Relaxed structures: TiNi4P2

Films of TiNi4P2 with (001) faces were cut to different thicknesses. Each has the bulk's composition, and bare surfaces. Indices refer to the conventional cell of the ordered crystal (P42/mnm). The in-plane lattice was held at the bulk's, and all atoms relaxed.

The (001) surface of TiNi4P2 (P42/mnm), 3.5 Å film, relaxed in r2SCAN:
14
Lattice="6.7742 0 0 0 6.7742 0 0 0 14.7534" pbc="T T F"
P 1.794 1.794 6.376
P 4.98 4.98 6.376
Ni 3.901 1.177 6.577
Ni 5.597 2.873 6.577
Ni 1.177 3.901 6.577
Ni 2.873 5.597 6.577
Ti 0 0 7.092
Ti 3.387 3.387 7.661
Ni 2.21 0.514 8.176
Ni 0.514 2.21 8.176
Ni 6.26 4.565 8.176
Ni 4.565 6.26 8.176
P 5.181 1.593 8.377
P 1.593 5.181 8.377

The (001) surface of TiNi4P2 (P42/mnm), 3.5 Å film, relaxed in PBEsol:
14
Lattice="6.744 0 0 0 6.744 0 0 0 14.7534" pbc="T T F"
P 1.785 1.785 6.392
P 4.959 4.959 6.392
Ni 3.899 1.152 6.561
Ni 5.592 2.845 6.561
Ni 1.152 3.899 6.561
Ni 2.845 5.592 6.561
Ti 0 0 7.091
Ti 3.372 3.372 7.662
Ni 2.22 0.527 8.193
Ni 0.527 2.22 8.193
Ni 6.217 4.524 8.193
Ni 4.524 6.217 8.193
P 5.157 1.587 8.361
P 1.587 5.157 8.361

The (001) surface of TiNi4P2 (P42/mnm), 3.5 Å film, relaxed in r2SCAN+rVV10:
14
Lattice="6.7576 0 0 0 6.7576 0 0 0 14.7534" pbc="T T F"
P 1.789 1.789 6.373
P 4.968 4.968 6.373
Ni 3.897 1.168 6.574
Ni 5.589 2.86 6.574
Ni 1.168 3.897 6.574
Ni 2.86 5.589 6.574
Ti 0 0 7.09
Ti 3.379 3.379 7.663
Ni 2.21 0.518 8.179
Ni 0.518 2.21 8.179
Ni 6.239 4.547 8.179
Ni 4.547 6.239 8.179
P 5.168 1.59 8.38
P 1.59 5.168 8.38

The (001) surface of TiNi4P2 (P42/mnm), 5.3 Å film, relaxed in r2SCAN:
21
Lattice="6.7742 0 0 0 6.7742 0 0 0 16.5068" pbc="T T F"
P 1.807 1.807 6.399
P 4.967 4.967 6.399
Ni 3.897 1.15 6.6
Ni 5.625 2.877 6.6
Ni 1.15 3.897 6.6
Ni 2.877 5.625 6.6
Ti 0 0 6.779
Ni 2.231 0.562 8.253
P 5.276 1.498 8.253
Ni 0.562 2.231 8.253
Ti 3.387 3.387 8.253
Ni 6.213 4.543 8.253
P 1.498 5.276 8.253
Ni 4.543 6.213 8.253
Ti 0 0 9.728
Ni 3.897 1.15 9.907
Ni 5.625 2.877 9.907
Ni 1.15 3.897 9.907
Ni 2.877 5.625 9.907
P 1.807 1.807 10.108
P 4.967 4.967 10.108

The (001) surface of TiNi4P2 (P42/mnm), 5.3 Å film, relaxed in PBEsol:
21
Lattice="6.744 0 0 0 6.744 0 0 0 16.5068" pbc="T T F"
P 1.806 1.806 6.404
P 4.938 4.938 6.404
Ni 3.893 1.129 6.583
Ni 5.615 2.851 6.583
Ni 1.129 3.893 6.583
Ni 2.851 5.615 6.583
Ti 0 0 6.785
Ni 2.234 0.57 8.253
P 5.245 1.499 8.253
Ni 0.57 2.234 8.253
Ti 3.372 3.372 8.253
Ni 6.174 4.51 8.253
P 1.499 5.245 8.253
Ni 4.51 6.174 8.253
Ti 0 0 9.722
Ni 3.893 1.129 9.924
Ni 5.615 2.851 9.924
Ni 1.129 3.893 9.924
Ni 2.851 5.615 9.924
P 1.806 1.806 10.103
P 4.938 4.938 10.103

The (001) surface of TiNi4P2 (P42/mnm), 5.3 Å film, relaxed in r2SCAN+rVV10:
21
Lattice="6.7576 0 0 0 6.7576 0 0 0 16.5068" pbc="T T F"
P 1.806 1.806 6.398
P 4.952 4.952 6.398
Ni 3.893 1.141 6.595
Ni 5.617 2.864 6.595
Ni 1.141 3.893 6.595
Ni 2.864 5.617 6.595
Ti 0 0 6.779
Ni 2.232 0.565 8.253
P 5.262 1.496 8.253
Ni 0.565 2.232 8.253
Ti 3.379 3.379 8.253
Ni 6.193 4.526 8.253
P 1.496 5.262 8.253
Ni 4.526 6.193 8.253
Ti 0 0 9.728
Ni 3.893 1.141 9.912
Ni 5.617 2.864 9.912
Ni 1.141 3.893 9.912
Ni 2.864 5.617 9.912
P 1.806 1.806 10.109
P 4.952 4.952 10.109

The (001) surface of TiNi4P2 (P42/mnm), 7.0 Å film, relaxed in r2SCAN:
28
Lattice="6.7742 0 0 0 6.7742 0 0 0 18.2601" pbc="T T F"
P 1.798 1.798 6.417
P 4.976 4.976 6.417
Ni 3.904 1.136 6.578
Ni 5.638 2.871 6.578
Ni 1.136 3.904 6.578
Ni 2.871 5.638 6.578
Ti 0 0 6.799
Ti 3.387 3.387 8.117
P 5.269 1.505 8.223
P 1.505 5.269 8.223
Ni 2.236 0.559 8.29
Ni 0.559 2.236 8.29
Ni 6.215 4.538 8.29
Ni 4.538 6.215 8.29
Ni 3.946 1.151 9.97
P 1.882 1.882 10.037
Ni 5.623 2.828 9.97
Ni 1.151 3.946 9.97
P 4.892 4.892 10.037
Ni 2.828 5.623 9.97
Ti 0 0 10.143
Ti 3.387 3.387 11.461
Ni 2.251 0.516 11.682
Ni 0.516 2.251 11.682
Ni 6.258 4.524 11.682
Ni 4.524 6.258 11.682
P 5.185 1.589 11.843
P 1.589 5.185 11.843

The (001) surface of TiNi4P2 (P42/mnm), 7.0 Å film, relaxed in PBEsol:
28
Lattice="6.744 0 0 0 6.744 0 0 0 18.2601" pbc="T T F"
P 1.798 1.798 6.423
P 4.946 4.946 6.423
Ni 3.897 1.122 6.561
Ni 5.622 2.847 6.561
Ni 1.122 3.897 6.561
Ni 2.847 5.622 6.561
Ti 0 0 6.805
P 5.238 1.506 8.222
Ti 3.372 3.372 8.174
P 1.506 5.238 8.222
Ni 2.24 0.566 8.283
Ni 0.566 2.24 8.283
Ni 6.178 4.504 8.283
Ni 4.504 6.178 8.283
Ni 3.938 1.132 9.978
P 1.866 1.866 10.038
Ni 5.612 2.806 9.978
Ni 1.132 3.938 9.978
P 4.878 4.878 10.038
Ni 2.806 5.612 9.978
Ti 0 0 10.086
Ti 3.372 3.372 11.455
Ni 2.25 0.525 11.699
Ni 0.525 2.25 11.699
Ni 6.219 4.494 11.699
Ni 4.494 6.219 11.699
P 5.17 1.574 11.837
P 1.574 5.17 11.837

The (001) surface of TiNi4P2 (P42/mnm), 7.0 Å film, relaxed in r2SCAN+rVV10:
28
Lattice="6.7576 0 0 0 6.7576 0 0 0 18.2601" pbc="T T F"
P 1.798 1.798 6.417
P 4.96 4.96 6.417
Ni 3.899 1.129 6.575
Ni 5.628 2.858 6.575
Ni 1.129 3.899 6.575
Ni 2.858 5.628 6.575
Ti 0 0 6.8
Ti 3.379 3.379 8.14
P 5.255 1.503 8.225
P 1.503 5.255 8.225
Ni 2.236 0.562 8.288
Ni 0.562 2.236 8.288
Ni 6.196 4.522 8.288
Ni 4.522 6.196 8.288
Ni 3.94 1.143 9.972
P 1.876 1.876 10.035
Ni 5.614 2.817 9.972
Ni 1.143 3.94 9.972
P 4.882 4.882 10.035
Ni 2.817 5.614 9.972
Ti 0 0 10.12
Ti 3.379 3.379 11.46
Ni 2.25 0.52 11.685
Ni 0.52 2.25 11.685
Ni 6.237 4.508 11.685
Ni 4.508 6.237 11.685
P 5.177 1.581 11.843
P 1.581 5.177 11.843

The (001) surface of TiNi4P2 (P42/mnm), 8.8 Å film, relaxed in r2SCAN:
35
Lattice="6.7742 0 0 0 6.7742 0 0 0 20.0135" pbc="T T F"
P 1.802 1.802 6.415
P 4.972 4.972 6.415
Ni 3.9 1.147 6.574
Ni 5.627 2.874 6.574
Ni 1.147 3.9 6.574
Ni 2.874 5.627 6.574
Ti 0 0 6.825
Ti 3.387 3.387 8.144
P 5.264 1.51 8.231
P 1.51 5.264 8.231
Ni 2.243 0.557 8.276
Ni 0.557 2.243 8.276
Ni 6.217 4.531 8.276
Ni 4.531 6.217 8.276
Ti 0 0 10.007
Ni 3.943 1.149 10.007
P 1.891 1.891 10.007
Ni 5.625 2.831 10.007
Ni 1.149 3.943 10.007
P 4.884 4.884 10.007
Ni 2.831 5.625 10.007
Ni 2.243 0.557 11.737
Ni 0.557 2.243 11.737
Ni 6.217 4.531 11.737
Ni 4.531 6.217 11.737
P 5.264 1.51 11.783
P 1.51 5.264 11.783
Ti 3.387 3.387 11.869
Ti 0 0 13.188
Ni 3.9 1.147 13.44
Ni 5.627 2.874 13.44
Ni 1.147 3.9 13.44
Ni 2.874 5.627 13.44
P 1.802 1.802 13.598
P 4.972 4.972 13.598

The (001) surface of TiNi4P2 (P42/mnm), 8.8 Å film, relaxed in PBEsol:
35
Lattice="6.744 0 0 0 6.744 0 0 0 20.0135" pbc="T T F"
P 1.799 1.799 6.42
P 4.945 4.945 6.42
Ni 3.892 1.131 6.563
Ni 5.613 2.852 6.563
Ni 1.131 3.892 6.563
Ni 2.852 5.613 6.563
Ti 0 0 6.825
P 5.237 1.507 8.231
Ti 3.372 3.372 8.181
P 1.507 5.237 8.231
Ni 2.241 0.562 8.274
Ni 0.562 2.241 8.274
Ni 6.182 4.503 8.274
Ni 4.503 6.182 8.274
Ti 0 0 10.007
Ni 3.935 1.133 10.007
P 1.887 1.887 10.007
Ni 5.611 2.809 10.007
Ni 1.133 3.935 10.007
P 4.856 4.856 10.007
Ni 2.809 5.611 10.007
Ni 2.241 0.562 11.739
Ni 0.562 2.241 11.739
Ni 6.182 4.503 11.739
Ni 4.503 6.182 11.739
P 5.237 1.507 11.783
Ti 3.372 3.372 11.832
P 1.507 5.237 11.783
Ti 0 0 13.189
Ni 3.892 1.131 13.45
Ni 5.613 2.852 13.45
Ni 1.131 3.892 13.45
Ni 2.852 5.613 13.45
P 1.799 1.799 13.594
P 4.945 4.945 13.594

The (001) surface of TiNi4P2 (P42/mnm), 8.8 Å film, relaxed in r2SCAN+rVV10:
35
Lattice="6.7576 0 0 0 6.7576 0 0 0 20.0135" pbc="T T F"
P 1.8 1.8 6.417
P 4.958 4.958 6.417
Ni 3.895 1.139 6.575
Ni 5.619 2.862 6.575
Ni 1.139 3.895 6.575
Ni 2.862 5.619 6.575
Ti 0 0 6.825
P 5.252 1.506 8.234
Ti 3.379 3.379 8.16
P 1.506 5.252 8.234
Ni 2.241 0.559 8.278
Ni 0.559 2.241 8.278
Ni 6.199 4.517 8.278
Ni 4.517 6.199 8.278
Ti 0 0 10.007
Ni 3.937 1.141 10.007
P 1.89 1.89 10.007
Ni 5.616 2.82 10.007
Ni 1.141 3.937 10.007
P 4.867 4.867 10.007
Ni 2.82 5.616 10.007
Ni 2.241 0.559 11.735
Ni 0.559 2.241 11.735
Ni 6.199 4.517 11.735
Ni 4.517 6.199 11.735
P 5.252 1.506 11.779
P 1.506 5.252 11.779
Ti 3.379 3.379 11.853
Ti 0 0 13.188
Ni 3.895 1.139 13.439
Ni 5.619 2.862 13.439
Ni 1.139 3.895 13.439
Ni 2.862 5.619 13.439
P 1.8 1.8 13.597
P 4.958 4.958 13.597
